Relaxed structures: amorphous Hf0.8Y0.2O1.63N0.18 on GaN

The learned potential PET-MAD made the insulator by melting and quenching. DFT then relaxed each cell, the stacks only partly.

A periodic stack with two interfaces, and hydrogen caps where the channel is cut (Ga120H18Hf32N128O73Y8), relaxed in r2SCAN:
379
Lattice="9.5674 5.5237 0 -9.5674 5.5237 0 0 0 46.84" pbc="T T T"
Ga -6.371 5.481 0.016
Ga -0.028 5.523 0
Ga 4.77 8.282 0.045
Ga 3.199 5.523 0.051
Ga 6.364 5.562 0.052
Ga 1.558 8.186 0.133
Ga -4.758 8.284 0.064
Ga -0.004 0.009 0.297
N 0.063 1.86 0.613
N -1.597 4.574 0.601
N 1.58 4.599 0.611
N -6.395 7.347 0.581
N -3.182 7.351 0.648
N 1.582 10.081 0.638
N -3.192 1.86 0.66
N -4.804 4.602 0.679
N 4.792 4.607 0.683
N 7.957 4.62 0.662
N -0.054 7.337 0.693
N 3.178 7.335 0.716
Ga 3.18 1.843 2.562
Ga -3.187 1.851 2.588
Ga 0.008 1.873 2.591
Ga -4.779 4.605 2.6
Ga -1.598 4.6 2.552
Ga 1.589 4.602 2.572
Ga 4.783 4.606 2.613
Ga 7.956 4.596 2.63
Ga -3.187 7.356 2.585
Ga -0.014 7.354 2.616
Ga 3.196 7.357 2.628
Ga 1.608 10.117 2.63
N 0 0 3.237
N -4.784 2.762 3.237
N -1.595 2.762 3.237
N 1.595 2.762 3.237
N 4.784 2.762 3.237
N -6.378 5.524 3.237
N -3.189 5.524 3.237
N 0 5.524 3.237
N 3.189 5.524 3.237
N 6.378 5.524 3.237
N -1.595 8.286 3.237
N 1.595 8.286 3.237
Ga 0 0 5.194
Ga -4.784 2.762 5.194
Ga -1.595 2.762 5.194
Ga 1.595 2.762 5.194
Ga 4.784 2.762 5.194
Ga -6.378 5.524 5.194
Ga -3.189 5.524 5.194
Ga 0 5.524 5.194
Ga 3.189 5.524 5.194
Ga 6.378 5.524 5.194
Ga -1.595 8.286 5.194
Ga 1.595 8.286 5.194
N -3.189 1.841 5.835
N 0 1.841 5.835
N 3.189 1.841 5.835
N -7.973 4.603 5.835
N -4.784 4.603 5.835
N -1.595 4.603 5.835
N 1.595 4.603 5.835
N 4.784 4.603 5.835
N 7.973 4.603 5.835
N -3.189 7.365 5.835
N 0 7.365 5.835
N 3.189 7.365 5.835
Ga -3.189 1.841 7.792
Ga 0 1.841 7.792
Ga 3.189 1.841 7.792
Ga -7.973 4.603 7.792
Ga -4.784 4.603 7.792
Ga -1.595 4.603 7.792
Ga 1.595 4.603 7.792
Ga 4.784 4.603 7.792
Ga 7.973 4.603 7.792
Ga -3.189 7.365 7.792
Ga 0 7.365 7.792
Ga 3.189 7.365 7.792
N 0 0 8.432
N -4.784 2.762 8.432
N -1.595 2.762 8.432
N 1.595 2.762 8.432
N 4.784 2.762 8.432
N -6.378 5.524 8.432
N -3.189 5.524 8.432
N 0 5.524 8.432
N 3.189 5.524 8.432
N 6.378 5.524 8.432
N -1.595 8.286 8.432
N 1.595 8.286 8.432
Ga 0 0 10.389
Ga -4.784 2.762 10.389
Ga -1.595 2.762 10.389
Ga 1.595 2.762 10.389
Ga 4.784 2.762 10.389
Ga -6.378 5.524 10.389
Ga -3.189 5.524 10.389
Ga 0 5.524 10.389
Ga 3.189 5.524 10.389
Ga 6.378 5.524 10.389
Ga -1.595 8.286 10.389
Ga 1.595 8.286 10.389
N -3.189 1.841 11.029
N 0 1.841 11.029
N 3.189 1.841 11.029
N -7.973 4.603 11.029
N -4.784 4.603 11.029
N -1.595 4.603 11.029
N 1.595 4.603 11.029
N 4.784 4.603 11.029
N 7.973 4.603 11.029
N -3.189 7.365 11.029
N 0 7.365 11.029
N 3.189 7.365 11.029
H -3.189 1.841 12.049
H 0 1.841 12.049
H 3.189 1.841 12.049
H -7.973 4.603 12.049
H -1.595 4.603 12.049
H 4.784 4.603 12.049
H -3.189 7.365 12.049
H 0 7.365 12.049
H 3.189 7.365 12.049
H -3.189 1.841 16.009
H 0 1.841 16.009
H 3.189 1.841 16.009
H -7.973 4.603 16.009
H -1.595 4.603 16.009
H 4.784 4.603 16.009
H -3.189 7.365 16.009
H 0 7.365 16.009
H 3.189 7.365 16.009
N -3.189 1.841 17.029
N 0 1.841 17.029
N 3.189 1.841 17.029
N -7.973 4.603 17.029
N -4.784 4.603 17.029
N -1.595 4.603 17.029
N 1.595 4.603 17.029
N 4.784 4.603 17.029
N 7.973 4.603 17.029
N -3.189 7.365 17.029
N 0 7.365 17.029
N 3.189 7.365 17.029
Ga 0 0 17.669
Ga -4.784 2.762 17.669
Ga -1.595 2.762 17.669
Ga 1.595 2.762 17.669
Ga 4.784 2.762 17.669
Ga -6.378 5.524 17.669
Ga -3.189 5.524 17.669
Ga 0 5.524 17.669
Ga 3.189 5.524 17.669
Ga 6.378 5.524 17.669
Ga -1.595 8.286 17.669
Ga 1.595 8.286 17.669
N 0 0 19.626
N -4.784 2.762 19.626
N -1.595 2.762 19.626
N 1.595 2.762 19.626
N 4.784 2.762 19.626
N -6.378 5.524 19.626
N -3.189 5.524 19.626
N 0 5.524 19.626
N 3.189 5.524 19.626
N 6.378 5.524 19.626
N -1.595 8.286 19.626
N 1.595 8.286 19.626
Ga -3.189 1.841 20.266
Ga 0 1.841 20.266
Ga 3.189 1.841 20.266
Ga -7.973 4.603 20.266
Ga -4.784 4.603 20.266
Ga -1.595 4.603 20.266
Ga 1.595 4.603 20.266
Ga 4.784 4.603 20.266
Ga 7.973 4.603 20.266
Ga -3.189 7.365 20.266
Ga 0 7.365 20.266
Ga 3.189 7.365 20.266
N -3.189 1.841 22.223
N 0 1.841 22.223
N 3.189 1.841 22.223
N -7.973 4.603 22.223
N -4.784 4.603 22.223
N -1.595 4.603 22.223
N 1.595 4.603 22.223
N 4.784 4.603 22.223
N 7.973 4.603 22.223
N -3.189 7.365 22.223
N 0 7.365 22.223
N 3.189 7.365 22.223
Ga 0 0 22.863
Ga -4.784 2.762 22.863
Ga -1.595 2.762 22.863
Ga 1.595 2.762 22.863
Ga 4.784 2.762 22.863
Ga -6.378 5.524 22.863
Ga -3.189 5.524 22.863
Ga 0 5.524 22.863
Ga 3.189 5.524 22.863
Ga 6.378 5.524 22.863
Ga -1.595 8.286 22.863
Ga 1.595 8.286 22.863
N 0 0 24.82
N -4.784 2.762 24.82
N -1.595 2.762 24.82
N 1.595 2.762 24.82
N 4.784 2.762 24.82
N -6.378 5.524 24.82
N -3.189 5.524 24.82
N 0 5.524 24.82
N 3.189 5.524 24.82
N 6.378 5.524 24.82
N -1.595 8.286 24.82
N 1.595 8.286 24.82
Ga -3.167 1.847 25.449
Ga -4.79 4.619 25.441
Ga 4.776 4.607 25.446
Ga 0 1.84 25.487
Ga -7.981 4.616 25.486
Ga -1.593 4.595 25.467
Ga 1.599 4.605 25.479
Ga 7.984 4.609 25.478
Ga -6.378 7.356 25.462
Ga -3.187 7.363 25.461
Ga -0.002 7.365 25.461
Ga 3.183 7.362 25.454
N -3.126 1.868 27.389
N 0.02 1.853 27.422
N -8.007 4.635 27.445
N -4.802 4.633 27.374
N -1.583 4.592 27.409
N 1.604 4.625 27.431
N 4.759 4.625 27.37
N 7.987 4.626 27.437
N -6.362 7.327 27.394
N -3.175 7.36 27.397
N 0.001 7.373 27.413
N 3.187 7.386 27.399
Ga -4.751 2.786 27.883
Ga 4.761 2.783 27.985
Ga -3.188 5.5 28.024
Ga 0.002 5.522 28.024
Ga 6.36 5.533 27.961
Ga -1.597 8.305 28.026
Ga 1.596 8.307 28.004
Ga -1.529 2.769 28.128
Ga 1.635 2.762 28.057
Ga -6.395 5.511 28.081
Ga 3.188 5.532 28.099
Ga -0.022 0.064 28.189
O -4.549 2.837 29.717
O 1.889 2.71 29.812
O 6.256 5.677 29.79
O -4.645 8.33 29.78
N -3.238 5.38 29.926
O -0.151 5.645 29.894
O 3.334 5.807 29.903
O -1.664 8.294 29.906
O 1.368 8.38 29.874
O -1.16 2.966 29.981
O -6.466 5.077 29.968
N -0.052 0.175 30.122
Hf -3.355 7.328 30.74
Hf 4.78 6.712 30.766
Hf 1.308 10.174 31.002
Hf -4.792 4.501 31.065
Hf -1.593 4.566 31.055
Hf 0.2 7.266 31.078
Y 7.584 4.819 31.289
Y 0.779 2.317 31.389
O -4.755 6.3 31.967
O -1.581 6.555 31.982
O -0.135 9.056 32.011
O -3.13 3.744 32.123
O 3.926 8.269 32.05
O 6.149 6.303 32.292
O -3.242 8.687 32.32
O 1.557 6.688 32.453
O 2.401 3.508 32.623
O -0.261 4.067 32.586
O -8.082 5.861 32.686
Y 4.253 2.486 33.272
Hf -3.3 2.343 33.601
Hf 1.375 4.852 33.585
Hf -1.95 7.71 33.732
Hf 2.831 7.934 33.786
O -6.01 4.263 34.47
O 4.657 7.239 34.544
N -1.669 1.562 34.597
Hf -7.744 5.337 34.633
O -0.65 6.414 34.629
O -3.576 7.144 34.553
O 1.208 8.85 34.624
O -1.546 9.452 34.579
O -2.836 3.991 34.893
O 3.989 3.96 34.937
N 2.239 6.346 35.045
O -6.395 6.851 34.974
O 0.946 3.687 35.15
Hf -1.013 3.33 35.353
Hf 8.035 5.408 35.828
Y -4.338 5.473 35.787
Hf 4.115 5.739 35.839
Hf 0.576 7.29 35.899
N 0.527 0.323 36.236
Hf 3.197 2.769 36.431
O 6.069 5.254 36.545
O -4.776 7.531 37.169
O -1.003 2.964 37.291
O -1.006 8.322 37.301
O 3.299 4.681 37.391
O -5.559 4.797 37.4
O 0.449 5.933 37.433
O 4.518 7.066 37.431
O 1.688 8.348 37.445
O -2.737 5.522 37.614
O 1.696 2.741 37.806
Hf 0.191 1.362 37.948
O 7.957 5.959 38.031
Hf 3.508 8.651 38.059
Y -2.894 7.676 38.203
Hf 1.593 4.751 38.51
Hf 6.005 6.044 38.474
Hf -1.925 4.156 38.786
Hf 0.252 7.999 38.872
O -3.16 2.551 39.084
O 5.923 4.116 39.37
N 0.007 4.042 39.732
O 1.46 6.48 39.805
O -1.256 6.977 39.759
O 0.686 1.139 39.918
O 3.36 8.663 39.999
O 0.35 9.46 40.113
O 2.781 3.86 40.246
O 4.603 6.296 40.291
O -2.474 4.689 40.678
Hf 1.23 2.812 40.95
Y -4.087 3.205 40.98
Hf 4.742 4.361 41.003
Hf -0.417 5.732 41.135
Hf 2.83 6.982 41.304
Hf -8.884 5.252 41.581
O 2.034 1.208 42.127
O -0.829 0.589 42.341
O 0.406 3.954 42.44
O 6.014 5.193 42.45
O 3.678 8.421 42.444
O 4.477 3.012 42.51
O 3.387 5.323 42.52
N 1.144 6.582 42.454
O -2.977 2.732 42.696
O -1.434 6.414 42.737
O 0.923 9.362 43.032
Hf 7.312 6.677 43.58
Y -1.941 4.398 43.812
Hf 1.627 4.987 43.771
Y -6.227 7.2 43.849
Hf -0.152 7.682 43.779
Hf 4.846 4.558 43.982
Hf 2.888 9 44.151
O 1.873 3.036 44.806
N -1.458 2.438 44.903
O 0.056 5.64 44.929
O -6.582 5.331 44.974
O -3.316 5.377 45.002
O 3.253 5.405 45.038
O 6.281 5.539 45.042
O 4.79 2.872 45.082
O 1.505 7.944 45.135
O 4.378 8.302 45.128
O -1.404 8.456 45.05
Ga -1.589 2.721 46.707
Ga 1.622 2.803 46.676
Ga -3.219 5.504 46.782
Ga -1.619 8.288 46.829

A periodic stack with two interfaces, and hydrogen caps where the channel is cut (Ga120H18Hf32N128O73Y8), relaxed in r2SCAN:
379
Lattice="9.5674 5.5237 0 -9.5674 5.5237 0 0 0 45.0023" pbc="T T T"
Ga 1.575 2.739 0.011
Ga -1.592 2.82 0.011
Ga -0.08 5.582 0.003
Ga -1.617 8.322 0.023
Ga 4.718 8.266 0.019
Ga -3.229 5.528 0.115
Ga 1.573 8.317 0.088
N -0.028 1.829 0.636
N -3.209 1.901 0.627
N 3.197 1.871 0.638
N -4.846 4.604 0.631
N 1.506 4.597 0.607
N 7.939 4.641 0.597
N 4.747 4.656 0.585
N 3.136 7.322 0.635
N -3.206 7.397 0.638
N -8.004 4.64 0.651
N -1.628 4.633 0.692
N -0.03 7.405 0.668
Ga 4.777 4.615 2.549
Ga -3.19 1.849 2.579
Ga -0.003 1.836 2.584
Ga 3.194 1.847 2.585
Ga -7.979 4.614 2.596
Ga -4.797 4.6 2.593
Ga -1.593 4.603 2.617
Ga 1.586 4.605 2.567
Ga 7.969 4.613 2.568
Ga 3.183 7.349 2.584
Ga -3.194 7.377 2.594
Ga -0.005 7.367 2.608
N 0 0 3.237
N -4.784 2.762 3.237
N -1.595 2.762 3.237
N 1.595 2.762 3.237
N 4.784 2.762 3.237
N -6.378 5.524 3.237
N -3.189 5.524 3.237
N 0 5.524 3.237
N 3.189 5.524 3.237
N 6.378 5.524 3.237
N -1.595 8.286 3.237
N 1.595 8.286 3.237
Ga 0 0 5.194
Ga -4.784 2.762 5.194
Ga -1.595 2.762 5.194
Ga 1.595 2.762 5.194
Ga 4.784 2.762 5.194
Ga -6.378 5.524 5.194
Ga -3.189 5.524 5.194
Ga 0 5.524 5.194
Ga 3.189 5.524 5.194
Ga 6.378 5.524 5.194
Ga -1.595 8.286 5.194
Ga 1.595 8.286 5.194
N -3.189 1.841 5.835
N 0 1.841 5.835
N 3.189 1.841 5.835
N -7.973 4.603 5.835
N -4.784 4.603 5.835
N -1.595 4.603 5.835
N 1.595 4.603 5.835
N 4.784 4.603 5.835
N 7.973 4.603 5.835
N -3.189 7.365 5.835
N 0 7.365 5.835
N 3.189 7.365 5.835
Ga -3.189 1.841 7.792
Ga 0 1.841 7.792
Ga 3.189 1.841 7.792
Ga -7.973 4.603 7.792
Ga -4.784 4.603 7.792
Ga -1.595 4.603 7.792
Ga 1.595 4.603 7.792
Ga 4.784 4.603 7.792
Ga 7.973 4.603 7.792
Ga -3.189 7.365 7.792
Ga 0 7.365 7.792
Ga 3.189 7.365 7.792
N 0 0 8.432
N -4.784 2.762 8.432
N -1.595 2.762 8.432
N 1.595 2.762 8.432
N 4.784 2.762 8.432
N -6.378 5.524 8.432
N -3.189 5.524 8.432
N 0 5.524 8.432
N 3.189 5.524 8.432
N 6.378 5.524 8.432
N -1.595 8.286 8.432
N 1.595 8.286 8.432
Ga 0 0 10.389
Ga -4.784 2.762 10.389
Ga -1.595 2.762 10.389
Ga 1.595 2.762 10.389
Ga 4.784 2.762 10.389
Ga -6.378 5.524 10.389
Ga -3.189 5.524 10.389
Ga 0 5.524 10.389
Ga 3.189 5.524 10.389
Ga 6.378 5.524 10.389
Ga -1.595 8.286 10.389
Ga 1.595 8.286 10.389
N -3.189 1.841 11.029
N 0 1.841 11.029
N 3.189 1.841 11.029
N -7.973 4.603 11.029
N -4.784 4.603 11.029
N -1.595 4.603 11.029
N 1.595 4.603 11.029
N 4.784 4.603 11.029
N 7.973 4.603 11.029
N -3.189 7.365 11.029
N 0 7.365 11.029
N 3.189 7.365 11.029
H -3.189 1.841 12.049
H 0 1.841 12.049
H 3.189 1.841 12.049
H -7.973 4.603 12.049
H -1.595 4.603 12.049
H 4.784 4.603 12.049
H -3.189 7.365 12.049
H 0 7.365 12.049
H 3.189 7.365 12.049
H -3.189 1.841 16.009
H 0 1.841 16.009
H 3.189 1.841 16.009
H -7.973 4.603 16.009
H -1.595 4.603 16.009
H 4.784 4.603 16.009
H -3.189 7.365 16.009
H 0 7.365 16.009
H 3.189 7.365 16.009
N -3.189 1.841 17.029
N 0 1.841 17.029
N 3.189 1.841 17.029
N -7.973 4.603 17.029
N -4.784 4.603 17.029
N -1.595 4.603 17.029
N 1.595 4.603 17.029
N 4.784 4.603 17.029
N 7.973 4.603 17.029
N -3.189 7.365 17.029
N 0 7.365 17.029
N 3.189 7.365 17.029
Ga 0 0 17.669
Ga -4.784 2.762 17.669
Ga -1.595 2.762 17.669
Ga 1.595 2.762 17.669
Ga 4.784 2.762 17.669
Ga -6.378 5.524 17.669
Ga -3.189 5.524 17.669
Ga 0 5.524 17.669
Ga 3.189 5.524 17.669
Ga 6.378 5.524 17.669
Ga -1.595 8.286 17.669
Ga 1.595 8.286 17.669
N 0 0 19.626
N -4.784 2.762 19.626
N -1.595 2.762 19.626
N 1.595 2.762 19.626
N 4.784 2.762 19.626
N -6.378 5.524 19.626
N -3.189 5.524 19.626
N 0 5.524 19.626
N 3.189 5.524 19.626
N 6.378 5.524 19.626
N -1.595 8.286 19.626
N 1.595 8.286 19.626
Ga -3.189 1.841 20.266
Ga 0 1.841 20.266
Ga 3.189 1.841 20.266
Ga -7.973 4.603 20.266
Ga -4.784 4.603 20.266
Ga -1.595 4.603 20.266
Ga 1.595 4.603 20.266
Ga 4.784 4.603 20.266
Ga 7.973 4.603 20.266
Ga -3.189 7.365 20.266
Ga 0 7.365 20.266
Ga 3.189 7.365 20.266
N -3.189 1.841 22.223
N 0 1.841 22.223
N 3.189 1.841 22.223
N -7.973 4.603 22.223
N -4.784 4.603 22.223
N -1.595 4.603 22.223
N 1.595 4.603 22.223
N 4.784 4.603 22.223
N 7.973 4.603 22.223
N -3.189 7.365 22.223
N 0 7.365 22.223
N 3.189 7.365 22.223
Ga 0 0 22.863
Ga -4.784 2.762 22.863
Ga -1.595 2.762 22.863
Ga 1.595 2.762 22.863
Ga 4.784 2.762 22.863
Ga -6.378 5.524 22.863
Ga -3.189 5.524 22.863
Ga 0 5.524 22.863
Ga 3.189 5.524 22.863
Ga 6.378 5.524 22.863
Ga -1.595 8.286 22.863
Ga 1.595 8.286 22.863
N 0 0 24.82
N -4.784 2.762 24.82
N -1.595 2.762 24.82
N 1.595 2.762 24.82
N 4.784 2.762 24.82
N -6.378 5.524 24.82
N -3.189 5.524 24.82
N 0 5.524 24.82
N 3.189 5.524 24.82
N 6.378 5.524 24.82
N -1.595 8.286 24.82
N 1.595 8.286 24.82
Ga 4.796 4.598 25.444
Ga 0.004 1.833 25.455
Ga -7.969 4.608 25.476
Ga -4.78 4.602 25.481
Ga -1.588 4.601 25.509
Ga 1.598 4.591 25.451
Ga 7.967 4.606 25.478
Ga -6.367 7.358 25.488
Ga -3.192 7.365 25.469
Ga 0.008 7.368 25.45
Ga 3.197 7.379 25.474
Ga 6.38 7.359 25.474
N 0.025 1.805 27.387
N -7.952 4.603 27.415
N -4.728 4.58 27.425
N 1.638 4.552 27.398
N 4.821 4.598 27.37
N -6.327 7.337 27.441
N 6.418 7.334 27.429
N -3.169 7.355 27.416
N 0.051 7.36 27.389
N 3.238 7.391 27.445
N -1.613 10.107 27.428
N -1.536 4.588 27.551
Ga 3.236 5.506 27.945
Ga 1.615 2.699 28.028
Ga -1.559 8.256 28.008
Ga 1.626 8.309 28.048
Ga -1.542 2.68 28.057
Ga -4.705 2.759 28.108
Ga 4.825 2.793 28.093
Ga -6.344 5.463 28.127
Ga -3.181 5.54 28.093
Ga 0.122 5.548 28.056
Ga 6.369 5.498 28.096
Ga 0.002 11.017 28.096
O 3.271 5.571 29.761
O 1.609 2.339 29.865
O -4.286 2.894 29.943
O 0.437 5.61 29.913
O -1.489 8.109 29.856
O 1.499 8.247 29.924
N -0.113 10.903 29.941
O -1.431 2.468 29.96
N 4.861 2.966 30.004
N -6.151 5.386 29.997
O -3.091 5.681 29.981
O 6.064 5.664 29.97
Hf -6.203 7.231 30.744
Y -1.268 4.694 30.874
Hf 1.977 6.558 31.011
Hf -0.066 9.231 31.032
Hf 6.618 7.215 31.144
Hf -3.073 7.634 31.133
Hf -4.747 4.47 31.235
Hf 0.311 1.364 31.267
Hf 4.51 4.858 31.291
O 3.793 6.927 31.915
O -4.641 6.387 31.989
O -1.973 9.157 32.046
O -0.037 3.33 32.085
O -2.843 3.583 32.084
O 2.569 4.704 32.125
O 2.204 1.802 32.409
O -1.831 6.408 32.356
O 0.802 7.565 32.358
O 0.55 10.636 32.447
O -1.423 1.281 32.512
O 5.083 3.282 32.591
O 5.784 5.804 32.684
O -5.468 3.821 32.933
Hf 1.544 3.585 33.436
Hf -0.509 6.928 33.731
Hf -1.471 3.217 33.827
Hf 6.588 4.137 33.756
Hf 4.489 7.577 33.828
N -0.014 4.922 34.098
Y -5.335 6.96 34.074
Hf 9.183 5.629 34.18
O -0.94 8.989 34.333
O -3.278 2.414 34.475
N 0.146 2.068 34.585
O 2.758 2.961 34.924
O 7.292 5.482 35.154
O -3.832 8.35 35.151
O 4.251 5.983 35.315
O -4.059 5.636 35.379
O -6.528 5.984 35.625
O -1.389 6.803 35.605
O 3.624 8.475 35.57
O 1.089 6.768 35.832
O -1.716 3.776 35.856
O -9.039 5.341 35.907
Hf 1.539 1.666 36.157
Hf -0.233 5.04 36.21
Y -2.638 1.831 36.611
Hf -5.337 4.608 36.612
Hf 2.876 6.813 36.579
Hf -3.041 6.883 36.636
Y -0.505 9.006 36.642
Y 4.94 4.258 36.79
O 1.036 3.71 36.926
N -2.702 8.609 37.635
O 3.126 5.112 37.668
O -4.011 3.157 37.813
O 3.875 2.622 37.943
O -6.764 4.773 37.954
O -1.192 5.809 37.992
O -4.119 5.832 38.079
O 5.881 5.823 38.232
O -0.874 10.486 38.233
O 1.323 1.669 38.284
O 0.682 8.143 38.322
O -1.451 2.435 38.42
O 3.233 7.602 38.405
Hf 2.178 3.624 38.67
Y -2.565 4.391 39.137
Hf -0.332 1.053 39.237
Hf 4.961 7.256 39.391
Hf 2.177 9.2 39.383
Hf -2.413 9.586 39.381
Hf 0.016 6.645 39.524
Hf -5.032 7.138 39.617
O 1.193 5.029 39.764
O 5.483 3.363 40.307
O 7.737 5.664 40.541
O -6.209 5.774 40.523
O -1.264 8.138 40.526
O 3.716 8.643 40.622
O 0.922 10.43 40.588
O -3.219 2.741 40.688
N 2.83 2.842 40.672
O -1.12 5.33 40.743
O -3.568 6.062 40.694
O 4.261 6.011 40.82
O 1.289 7.647 40.879
O 0.002 2.018 41.047
Hf 1.877 1.106 41.773
Hf 4.084 4.098 41.771
Y 0.553 4.131 41.945
Hf -2.074 1.571 41.962
Y -4.881 4.648 41.973
Hf 0.083 9.148 42.045
Hf -2.031 6.54 42.104
Hf 2.999 7.217 42.109
N 2.799 5.359 42.957
O 0.074 10.935 43.049
O 4.875 2.96 43.133
O -6.506 5.625 43.134
O 6.478 5.937 43.139
O -1.465 8.289 43.13
O 1.595 2.565 43.181
O -1.353 2.965 43.181
O -0.415 5.726 43.172
O 4.393 8.252 43.181
O 1.534 8.374 43.221
O -3.283 5.549 43.269
Ga -0.021 0.016 44.939
Ga 4.779 2.803 44.949
Ga 3.089 5.475 44.864
Ga 6.345 5.588 44.939
Ga -6.426 5.564 44.996
